Relaxed crystal structures

CaNb2O6 (P-3), relaxed in PBE0:
{"group": "P-3", "cell": {"a": 5.263, "c": 5}, "sites": [["Ca", "1a", 0, 0, 0], ["Nb", "2d", "1/3", "2/3", 0.544], ["O", "6g", 0.3683, -0.0034, 0.285]]}
